Relaxed crystal structures

Fe2Ni2Ir (P63/mmc), relaxed in r2SCAN:
{"group": "P6_3/mmc", "cell": {"a": 2.629, "c": 20.376}, "sites": [["Fe", "4f", "1/3", "2/3", 0.5499], ["Ni", "4e", 0, 0, 0.1451], ["Ir", "2c", "1/3", "2/3", 0.25]]}

Fe2Ni2Ir (I4/mmm), relaxed in r2SCAN:
{"group": "I4/mmm", "cell": {"a": 2.959, "c": 13.738}, "sites": [["Ir", "2a", 0, 0, 0], ["Fe", "4e", 0.5, 0.5, 0.1133], ["Ni", "4e", 0, 0, 0.2008]]}

Fe2Ni2Ir (C2/m), relaxed in r2SCAN:
{"group": "C2/m", "cell": {"a": 7.82, "b": 3.753, "c": 8.312, "beta": 94.01}, "sites": [["Fe", "4i", 0.0892, 0, 0.3183], ["Fe", "4i", 0.3088, 0, 0.898], ["Ni", "2a", 0, 0, 0], ["Ni", "2d", 0, 0.5, 0.5], ["Ni", "4i", 0.2069, 0, 0.5977], ["Ir", "4i", 0.3897, 0, 0.2033]]}

Fe2Ni2Ir (C2/m), relaxed in r2SCAN:
{"group": "I2/m", "cell": {"a": 5.694, "b": 3.644, "c": 5.813, "beta": 92.25}, "sites": [["Ir", "2a", 0, 0, 0], ["Fe", "4i", 0.1977, 0, 0.4096], ["Ni", "4i", 0.6025, 0, 0.1971]]}

Fe2Ni2Ir (P-4m2), relaxed in r2SCAN:
{"group": "P-4m2", "cell": {"a": 3.672, "c": 17.725}, "sites": [["Fe", "1a", 0, 0, 0], ["Fe", "1b", 0.5, 0.5, 0], ["Ir", "2g", 0, 0.5, 0.102], ["Ni", "2g", 0, 0.5, 0.8984], ["Fe", "2e", 0, 0, 0.2043], ["Fe", "2f", 0.5, 0.5, 0.2037], ["Ni", "2g", 0, 0.5, 0.3085], ["Ir", "2g", 0, 0.5, 0.6946], ["Fe", "2e", 0, 0, 0.4055], ["Ni", "2f", 0.5, 0.5, 0.4061], ["Ni", "2g", 0, 0.5, 0.4997]]}

Fe2Ni2Ir (P4/nmm), relaxed in r2SCAN:
{"group": "P4/nmm", "origin": 1, "cell": {"a": 4.17, "c": 13.873}, "sites": [["Fe", "2c", 0, 0.5, -0.0004], ["Ir", "4f", 0, 0, 0.1125], ["Fe", "2c", 0, 0.5, 0.2213], ["Fe", "2c", 0, 0.5, 0.7758], ["Ni", "4f", 0, 0, 0.3137], ["Fe", "2c", 0, 0.5, 0.4128], ["Ni", "2c", 0, 0.5, 0.5932], ["Ni", "2b", 0, 0, 0.5]]}

Fe2Ni2Ir (Cmcm), relaxed in r2SCAN:
{"group": "Cmcm", "cell": {"a": 13.664, "b": 4.217, "c": 4.18}, "sites": [["Ir", "4c", 0, 0.259, 0.25], ["Fe", "8g", 0.1135, 0.7682, 0.25], ["Ni", "8g", 0.2018, 0.2871, 0.25]]}

Fe2Ni2Ir (P21/m), relaxed in r2SCAN:
{"group": "P2_1/m", "cell": {"a": 13.38, "b": 4.191, "c": 4.352, "beta": 90.59}, "sites": [["Ni", "2e", 0.0959, 0.25, 0.8218], ["Ni", "2e", 0.193, 0.25, 0.3124], ["Fe", "2e", 0.2918, 0.25, 0.7836], ["Ir", "2e", 0.3971, 0.25, 0.2824], ["Fe", "2e", 0.4974, 0.25, 0.7849], ["Ni", "2e", 0.6031, 0.25, 0.3122], ["Fe", "2e", 0.7099, 0.25, 0.8024], ["Ir", "2e", 0.8087, 0.25, 0.3143], ["Fe", "2e", 0.9142, 0.25, 0.8295], ["Ni", "2e", 0.0017, 0.25, 0.3282]]}

Fe2Ni2Ir (C2/m), relaxed in r2SCAN:
{"group": "C2/m", "cell": {"a": 7.898, "b": 3.746, "c": 16.294, "beta": 92.94}, "sites": [["Fe", "2a", 0, 0, 0], ["Ir", "4i", 0.6944, 0, 0.0542], ["Fe", "4i", 0.3893, 0, 0.1061], ["Ir", "4i", 0.0839, 0, 0.1641], ["Fe", "4i", 0.7829, 0, 0.2121], ["Ni", "4i", 0.4742, 0, 0.2648], ["Fe", "4i", 0.1704, 0, 0.3167], ["Ni", "4i", 0.8757, 0, 0.3578], ["Ni", "4i", 0.5821, 0, 0.4067], ["Ni", "4i", 0.29, 0, 0.4539], ["Fe", "2c", 0, 0, 0.5]]}

Fe2Ni2Ir (P2/m), relaxed in r2SCAN:
{"group": "P2/m", "cell": {"a": 7.923, "b": 3.741, "c": 32.397, "beta": 91.96}, "sites": [["Fe", "1a", 0, 0, 0], ["Fe", "1e", 0.5, 0.5, 0], ["Ir", "2m", 0.6926, 0, 0.027], ["Ir", "2n", 0.1927, 0.5, 0.0269], ["Fe", "2m", 0.3861, 0, 0.0537], ["Fe", "2n", 0.8858, 0.5, 0.0536], ["Ir", "2m", 0.0786, 0, 0.0809], ["Ir", "2n", 0.5791, 0.5, 0.081], ["Fe", "2m", 0.7711, 0, 0.1072], ["Fe", "2n", 0.2716, 0.5, 0.107], ["Ir", "2m", 0.4653, 0, 0.1354], ["Ir", "2n", 0.9644, 0.5, 0.1351], ["Fe", "2m", 0.1575, 0, 0.1603], ["Fe", "2n", 0.6579, 0.5, 0.1611], ["Ir", "2m", 0.8503, 0, 0.1902], ["Ir", "2n", 0.3494, 0.5, 0.1894], ["Fe", "2m", 0.5478, 0, 0.2152], ["Fe", "2n", 0.0502, 0.5, 0.2139], ["Ni", "2m", 0.2368, 0, 0.2399], ["Ni", "2n", 0.7446, 0.5, 0.2413], ["Fe", "2m", 0.9381, 0, 0.2664], ["Fe", "2n", 0.4418, 0.5, 0.2648], ["Ni", "2m", 0.6449, 0, 0.2884], ["Ni", "2n", 0.1376, 0.5, 0.2874], ["Fe", "2m", 0.3468, 0, 0.3115], ["Ni", "2n", 0.8487, 0.5, 0.3127], ["Ni", "2m", 0.0549, 0, 0.3358], ["Ni", "2n", 0.5552, 0.5, 0.3357], ["Fe", "2m", 0.7613, 0, 0.3591], ["Ni", "2n", 0.2621, 0.5, 0.358], ["Ni", "2m", 0.4683, 0, 0.3822], ["Ni", "2n", 0.9695, 0.5, 0.3827], ["Fe", "2m", 0.1766, 0, 0.4059], ["Ni", "2n", 0.6755, 0.5, 0.4064], ["Ni", "2m", 0.8833, 0, 0.4295], ["Ni", "2n", 0.3817, 0.5, 0.429], ["Fe", "2m", 0.5891, 0, 0.4526], ["Ni", "2n", 0.0889, 0.5, 0.4527], ["Ni", "2m", 0.2927, 0, 0.4763], ["Ni", "2n", 0.7961, 0.5, 0.4766], ["Fe", "1c", 0, 0, 0.5], ["Fe", "1h", 0.5, 0.5, 0.5]]}

Fe2Ni2Ir (Pmma), relaxed in r2SCAN:
{"group": "Pmma", "cell": {"a": 4.186, "b": 13.651, "c": 4.239}, "sites": [["Ni", "2e", 0.25, 0, 0.2884], ["Fe", "4k", 0.25, 0.0962, 0.7703], ["Ir", "4k", 0.25, 0.2059, 0.2621], ["Fe", "4k", 0.25, 0.3192, 0.773], ["Ni", "4k", 0.25, 0.4091, 0.2979], ["Ni", "2f", 0.25, 0.5, 0.8098]]}

Fe2Ni2Ir (Pmmm), relaxed in r2SCAN:
{"group": "Pmmm", "cell": {"a": 5.344, "b": 3.441, "c": 52.292}, "sites": [["Fe", "1a", 0, 0, 0], ["Fe", "1b", 0.5, 0, 0], ["Ir", "4x", 0.2499, 0.5, 0.027], ["Fe", "2q", 0, 0, 0.0541], ["Fe", "2s", 0.5, 0, 0.0541], ["Ir", "4x", 0.2505, 0.5, 0.0811], ["Fe", "2q", 0, 0, 0.1081], ["Fe", "2s", 0.5, 0, 0.1082], ["Ir", "4x", 0.2502, 0.5, 0.1351], ["Fe", "2q", 0, 0, 0.1619], ["Fe", "2s", 0.5, 0, 0.1627], ["Ir", "4x", 0.2513, 0.5, 0.1887], ["Fe", "2q", 0, 0, 0.2154], ["Fe", "2s", 0.5, 0, 0.2162], ["Ni", "4x", 0.2546, 0.5, 0.2399], ["Fe", "2q", 0, 0, 0.2631], ["Ni", "2s", 0.5, 0, 0.2635], ["Ni", "4x", 0.251, 0.5, 0.2869], ["Ni", "2q", 0, 0, 0.3104], ["Fe", "2s", 0.5, 0, 0.3105], ["Ni", "4x", 0.2498, 0.5, 0.334], ["Fe", "2q", 0, 0, 0.3575], ["Ni", "2s", 0.5, 0, 0.3575], ["Ni", "4x", 0.2489, 0.5, 0.3811], ["Ni", "2q", 0, 0, 0.4046], ["Fe", "2s", 0.5, 0, 0.4047], ["Ni", "4x", 0.247, 0.5, 0.4281], ["Fe", "2q", 0, 0, 0.4522], ["Fe", "2s", 0.5, 0, 0.4523], ["Ni", "4x", 0.2498, 0.5, 0.4761], ["Fe", "1c", 0, 0, 0.5], ["Fe", "1d", 0.5, 0, 0.5]]}

Fe2Ni2Ir (Pmmn), relaxed in r2SCAN:
{"group": "Pmmn", "origin": 2, "cell": {"a": 3.72, "b": 7.009, "c": 36.84}, "sites": [["Fe", "2a", 0.25, 0.25, 0.0284], ["Fe", "2b", 0.25, 0.75, 0.0285], ["Ir", "4e", 0.25, -0.0004, 0.9729], ["Fe", "2a", 0.25, 0.25, 0.9199], ["Fe", "2b", 0.25, 0.75, 0.9195], ["Ir", "4e", 0.25, 0.0007, 0.0819], ["Fe", "2a", 0.25, 0.25, 0.1377], ["Fe", "2b", 0.25, 0.75, 0.1357], ["Ir", "4e", 0.25, -0.001, 0.8635], ["Fe", "2a", 0.25, 0.25, 0.8092], ["Fe", "2b", 0.25, 0.75, 0.8064], ["Ir", "4e", 0.25, -0.0051, 0.1922], ["Fe", "2a", 0.25, 0.25, 0.243], ["Fe", "2b", 0.25, 0.75, 0.2446], ["Ni", "4e", 0.25, 0.0094, 0.7564], ["Ni", "2a", 0.25, 0.25, 0.709], ["Fe", "2b", 0.25, 0.75, 0.7113], ["Ni", "4e", 0.25, -0.0027, 0.2908], ["Fe", "2a", 0.25, 0.25, 0.3368], ["Fe", "2b", 0.25, 0.75, 0.337], ["Ni", "4e", 0.25, 0.0002, 0.6629], ["Ni", "2a", 0.25, 0.25, 0.616], ["Ni", "2b", 0.25, 0.75, 0.6171], ["Ni", "4e", 0.25, -0.002, 0.3834], ["Fe", "2a", 0.25, 0.25, 0.4282], ["Fe", "2b", 0.25, 0.75, 0.4306], ["Ni", "4e", 0.25, -0.0047, 0.57], ["Ni", "2a", 0.25, 0.25, 0.5243], ["Fe", "2b", 0.25, 0.75, 0.5211], ["Ni", "4e", 0.25, 0.0047, 0.4761]]}

Fe2Ni2Ir (P42/mnm), relaxed in r2SCAN:
{"group": "P4_2/mnm", "cell": {"a": 4.198, "c": 13.668}, "sites": [["Ir", "4f", 0.2561, 0.2561, 0], ["Ni", "8j", 0.2747, 0.2747, 0.2017], ["Fe", "8j", 0.2619, 0.2619, 0.3866]]}

Fe2Ni2Ir (C2), relaxed in r2SCAN:
{"group": "C2", "cell": {"a": 7.246, "b": 7.247, "c": 9.33, "beta": 101.04}, "sites": [["Fe", "2a", 0, 0, 0], ["Fe", "2a", 0, 0.4987, 0], ["Fe", "4c", 0.0981, 0.9939, 0.394], ["Fe", "4c", 0.0962, 0.5, 0.3948], ["Fe", "4c", 0.2027, 0.9939, 0.806], ["Ni", "4c", 0.045, 0.7489, 0.1937], ["Ni", "4c", 0.051, 0.249, 0.1948], ["Ni", "4c", 0.1476, 0.7513, 0.6034], ["Ni", "4c", 0.2496, 0.249, 0.9985], ["Ir", "4c", 0.1538, 0.2438, 0.6025], ["Ir", "4c", 0.2021, 0.501, 0.8044]]}
